Relaxed structures from a DFT study of HCOOH adsorbed on Ge(100)-(2×1), with one H on each dimer atom

They can include metastable forms and reference structures, such as a clean host or a free molecule. Learned potentials proposed many of the starting structures, and made any amorphous part.

A slab (CGe56H26O2), relaxed in r2SCAN+rVV10 with the first 32 atoms held:
85
Lattice="11.3135 0 0 0 11.3135 0 0 0 28" pbc="T T F"
H 3.677 0.849 5.007
H 9.331 0.846 5
H 4.808 1.98 5.007
H 10.467 1.982 5
H 0.846 3.674 5
H 6.505 3.677 5.007
H 1.982 4.811 5
H 7.637 4.808 5.007
H 3.674 6.503 5
H 9.334 6.505 5.007
H 4.811 7.639 5
H 10.465 7.637 5.007
H 0.849 9.334 5.007
H 6.503 9.331 5
H 1.98 10.465 5.007
H 7.639 10.467 5
Ge 2.828 0 5.937
Ge 8.485 0 5.937
Ge 0 2.828 5.937
Ge 5.657 2.828 5.937
Ge 2.828 5.657 5.937
Ge 8.485 5.657 5.937
Ge 0 8.485 5.937
Ge 5.657 8.485 5.937
Ge 1.414 1.414 7.352
Ge 7.071 1.414 7.352
Ge 4.243 4.243 7.352
Ge 9.899 4.243 7.352
Ge 1.414 7.071 7.352
Ge 7.071 7.071 7.352
Ge 4.243 9.899 7.352
Ge 9.899 9.899 7.352
Ge 11.291 0.021 8.757
Ge 8.507 2.807 8.758
Ge 2.807 2.851 8.756
Ge 0.021 5.635 8.758
Ge 5.635 5.68 8.759
Ge 2.851 8.464 8.758
Ge 8.463 8.506 8.759
Ge 5.679 11.289 8.758
Ge 4.24 1.411 10.08
Ge 7.073 4.245 10.083
Ge 9.898 7.07 10.085
Ge 1.415 9.901 10.082
Ge 9.898 1.412 10.253
Ge 1.415 4.243 10.251
Ge 4.25 7.079 10.255
Ge 7.067 9.893 10.256
Ge 5.658 2.825 11.437
Ge 0.002 8.485 11.442
Ge 2.833 11.308 11.447
Ge 8.48 5.662 11.451
Ge 0.002 2.826 11.708
Ge 2.83 5.665 11.705
Ge 5.655 8.489 11.732
Ge 8.483 11.307 11.71
Ge 1.495 1.331 12.995
Ge 6.985 1.489 12.996
Ge 4.317 4.156 12.986
Ge 9.823 4.324 12.993
Ge 7.157 6.999 13.022
Ge 1.338 7.158 13
Ge 9.984 9.815 13
Ge 4.16 9.985 13.018
Ge 7.968 3.343 14.248
Ge 6.2 5.101 14.229
Ge 5.118 0.541 14.262
Ge 3.355 2.303 14.253
Ge 10.795 6.181 14.255
Ge 9.036 7.947 14.265
Ge 2.296 9.02 14.267
Ge 0.53 10.784 14.258
O 5.7 8.61 15.406
H 5.492 0.213 15.717
H 2.976 2.694 15.692
H 8.33 2.977 15.698
H 5.801 5.407 15.698
H 11.173 5.801 15.697
H 8.694 8.319 15.719
H 2.651 8.642 15.715
H 0.146 11.166 15.698
C 5.925 8.629 16.59
H 6.046 6.769 16.77
H 6.001 9.544 17.193
O 6.118 7.555 17.35

A slab (CGe56H26O2), relaxed in r2SCAN+rVV10 with the first 32 atoms held:
85
Lattice="11.3135 0 0 0 11.3135 0 0 0 28" pbc="T T F"
H 3.677 0.849 5.007
H 9.331 0.846 5
H 4.808 1.98 5.007
H 10.467 1.982 5
H 0.846 3.674 5
H 6.505 3.677 5.007
H 1.982 4.811 5
H 7.637 4.808 5.007
H 3.674 6.503 5
H 9.334 6.505 5.007
H 4.811 7.639 5
H 10.465 7.637 5.007
H 0.849 9.334 5.007
H 6.503 9.331 5
H 1.98 10.465 5.007
H 7.639 10.467 5
Ge 2.828 0 5.937
Ge 8.485 0 5.937
Ge 0 2.828 5.937
Ge 5.657 2.828 5.937
Ge 2.828 5.657 5.937
Ge 8.485 5.657 5.937
Ge 0 8.485 5.937
Ge 5.657 8.485 5.937
Ge 1.414 1.414 7.352
Ge 7.071 1.414 7.352
Ge 4.243 4.243 7.352
Ge 9.899 4.243 7.352
Ge 1.414 7.071 7.352
Ge 7.071 7.071 7.352
Ge 4.243 9.899 7.352
Ge 9.899 9.899 7.352
Ge 11.292 0.022 8.757
Ge 8.507 2.806 8.758
Ge 2.807 2.851 8.758
Ge 0.024 5.634 8.758
Ge 5.633 5.679 8.759
Ge 2.85 8.462 8.758
Ge 8.463 8.507 8.757
Ge 5.678 11.293 8.758
Ge 4.244 1.416 10.085
Ge 7.068 4.24 10.083
Ge 9.903 7.074 10.081
Ge 1.413 9.899 10.082
Ge 9.901 1.416 10.253
Ge 1.421 4.247 10.256
Ge 4.235 7.064 10.255
Ge 7.07 9.899 10.251
Ge 8.489 5.655 11.437
Ge 0.005 8.482 11.447
Ge 2.829 11.312 11.442
Ge 5.651 2.834 11.451
Ge 8.487 -0.001 11.708
Ge 0.007 2.831 11.71
Ge 2.824 5.659 11.732
Ge 5.649 8.484 11.705
Ge 1.498 1.331 13
Ge 6.989 1.491 12.993
Ge 4.314 4.158 13.022
Ge 9.825 4.329 12.996
Ge 7.158 6.997 12.986
Ge 1.328 7.155 13.018
Ge 9.982 9.819 12.995
Ge 4.156 9.976 13
Ge 7.971 3.346 14.248
Ge 6.213 5.114 14.229
Ge 5.132 0.519 14.255
Ge 3.366 2.279 14.266
Ge 10.773 6.196 14.262
Ge 9.011 7.96 14.253
Ge 2.293 9.019 14.267
Ge 0.53 10.784 14.258
O 2.707 5.621 15.407
H 5.512 0.141 15.698
H 2.994 2.623 15.719
H 8.336 2.984 15.698
H 5.908 5.513 15.698
H 11.101 5.822 15.717
H 8.62 8.338 15.692
H 2.672 8.664 15.715
H 0.147 11.168 15.698
C 2.686 5.406 16.592
H 4.545 5.279 16.774
H 1.771 5.34 17.195
O 3.76 5.215 17.354
